Relaxed surfaces of Ti2NbSn (Fm-3m)

Miller indices refer to the conventional cell with roughly a = 6.6 Å. A slab's termination, or an adsorbate's site, needn't be the most stable one. Unless it was free, the lattice is the bulk crystal's, which may come from another functional.

A (110) slab (5 Nb, 5 Sn and 10 Ti atoms), relaxed in r2SCAN:
20
Lattice="4.6533 0 0 0 6.5807 0 0 0 24.0866" pbc="T T F"
Sn 0 0 7.304
Ti 2.327 1.709 7.434
Ti 2.327 4.871 7.434
Nb 0 3.291 7.457
Nb 2.327 0 9.688
Ti 0 1.65 9.69
Ti 0 4.931 9.69
Sn 2.327 3.29 9.787
Sn 0 0 12.043
Ti 2.327 1.613 12.043
Nb 0 3.29 12.043
Ti 2.327 4.968 12.043
Sn 2.327 3.29 14.3
Nb 2.327 0 14.399
Ti 0 1.65 14.397
Ti 0 4.931 14.396
Nb 0 3.291 16.629
Ti 2.327 1.709 16.652
Ti 2.327 4.871 16.653
Sn 0 0 16.783

A (331) slab (14 Nb, 14 Sn and 28 Ti atoms), relaxed in r2SCAN:
56
Lattice="9.3066 0 0 2.3266 10.1416 0 0 0 25.3481" pbc="T T F"
Sn 2.325 10.015 7.51
Ti 4.828 8.593 7.844
Ti 9.128 8.603 7.846
Nb 6.976 6.884 8.308
Nb 2.328 7.026 8.277
Ti 4.645 5.438 8.534
Ti 9.312 5.431 8.534
Sn 6.963 3.719 8.805
Sn 2.339 3.775 8.826
Ti 4.639 2.089 9.241
Ti 9.318 2.167 9.209
Nb 2.283 0.554 9.68
Nb 7.022 0.552 9.675
Ti 6.977 9.183 9.918
Ti 2.327 9.078 10.148
Sn 4.678 7.525 10.471
Sn 9.282 7.523 10.469
Ti 2.329 5.908 10.788
Ti 6.978 5.864 10.76
Nb 4.653 4.231 11.119
Nb 9.304 4.25 11.119
Ti 6.969 2.638 11.488
Ti 2.334 2.661 11.496
Sn 4.647 1.078 11.932
Sn 9.31 1.126 11.955
Ti 4.637 9.658 12.329
Ti 9.321 9.654 12.326
Nb 6.978 8.017 12.636
Nb 2.328 7.997 12.712
Ti 4.669 6.355 13.019
Ti 9.291 6.358 13.023
Sn 6.976 4.746 13.394
Sn 2.331 4.793 13.416
Ti 4.645 3.21 13.852
Ti 9.317 3.233 13.86
Nb 2.326 1.641 14.229
Nb 6.981 1.622 14.23
Ti 0.001 0.008 14.589
Ti 6.976 10.105 14.56
Sn 4.627 8.488 14.877
Sn 9.33 8.49 14.879
Ti 6.977 6.936 15.2
Ti 2.329 6.829 15.43
Nb 4.697 5.317 15.667
Nb 9.264 5.32 15.673
Ti 6.968 3.705 16.14
Ti 2.341 3.782 16.108
Sn 4.642 2.097 16.521
Sn 9.324 2.153 16.543
Ti 2.336 0.434 16.813
Ti 6.976 0.441 16.813
Nb 2.332 9.129 17.04
Nb 6.979 8.987 17.071
Ti 4.481 7.42 17.504
Ti 9.49 7.408 17.502
Sn 6.985 5.998 17.838

A (111) slab (6 Nb, 6 Sn and 12 Ti atoms), relaxed in r2SCAN:
24
Lattice="4.6533 0 0 0 8.0597 0 0 0 26.1782" pbc="T T F"
Sn 0 0.045 7.53
Ti 0 2.81 8.311
Ti 2.327 6.624 8.284
Nb 2.327 1.309 9.266
Nb 0 5.476 9.349
Ti 2.327 4.023 10.017
Ti 0 0.02 10.327
Sn 0 2.739 11.151
Sn 2.327 6.675 11.194
Ti 2.327 1.354 12.132
Ti 0 5.371 12.194
Nb 0 0 13.089
Nb 2.327 4.03 13.089
Ti 0 2.689 13.985
Ti 2.327 6.706 14.047
Sn 2.327 1.385 14.984
Sn 0 5.321 15.027
Ti 0 8.04 15.851
Ti 2.327 4.038 16.162
Nb 0 2.584 16.83
Nb 2.327 6.751 16.912
Ti 2.327 1.435 17.894
Ti 0 5.25 17.867
Sn 0 8.014 18.648

A (210) slab (14 Nb, 14 Sn and 28 Ti atoms), relaxed in r2SCAN:
56
Lattice="6.5807 0 0 0 14.715 0 0 0 25.0805" pbc="T T F"
Sn 0 4.448 7.477
Nb 3.29 4.365 7.685
Ti 1.693 2.273 8.17
Ti 4.887 2.273 8.17
Ti 1.57 9.606 8.257
Ti 5.01 9.606 8.258
Sn 3.29 7.401 8.749
Sn 0 14.701 8.758
Nb 3.29 0.015 8.871
Nb 0 7.557 8.865
Ti 1.674 12.487 9.525
Ti 4.907 12.487 9.525
Ti 1.661 5.218 9.617
Ti 4.919 5.218 9.617
Nb 0 2.952 10.348
Nb 3.29 10.304 10.295
Sn 3.29 3.015 10.388
Sn 0 10.319 10.444
Ti 1.684 0.732 10.99
Ti 4.897 0.732 10.99
Ti 1.654 8.093 11.05
Ti 4.926 8.093 11.05
Nb 0 13.216 11.726
Nb 3.29 5.906 11.846
Sn 3.29 13.254 11.786
Sn 0 5.917 11.886
Ti 1.611 3.679 12.54
Ti 4.969 3.679 12.54
Ti 1.686 11.036 12.54
Ti 4.895 11.036 12.54
Sn 0 1.44 13.194
Nb 3.29 1.451 13.235
Sn 3.29 8.819 13.294
Nb 0 8.856 13.354
Ti 1.654 13.979 14.031
Ti 4.926 13.979 14.031
Ti 1.684 6.626 14.09
Ti 4.897 6.626 14.09
Sn 0 11.753 14.636
Sn 3.29 4.342 14.692
Nb 0 4.405 14.733
Nb 3.29 11.768 14.785
Ti 1.661 2.14 15.463
Ti 4.919 2.14 15.463
Ti 1.674 9.585 15.555
Ti 4.907 9.585 15.555
Nb 3.29 7.342 16.21
Nb 0 14.515 16.216
Sn 0 7.372 16.323
Sn 3.29 14.672 16.331
Ti 1.57 12.467 16.823
Ti 5.01 12.467 16.823
Ti 1.693 5.084 16.911
Ti 4.887 5.084 16.911
Nb 3.29 2.993 17.396
Sn 0 2.909 17.603
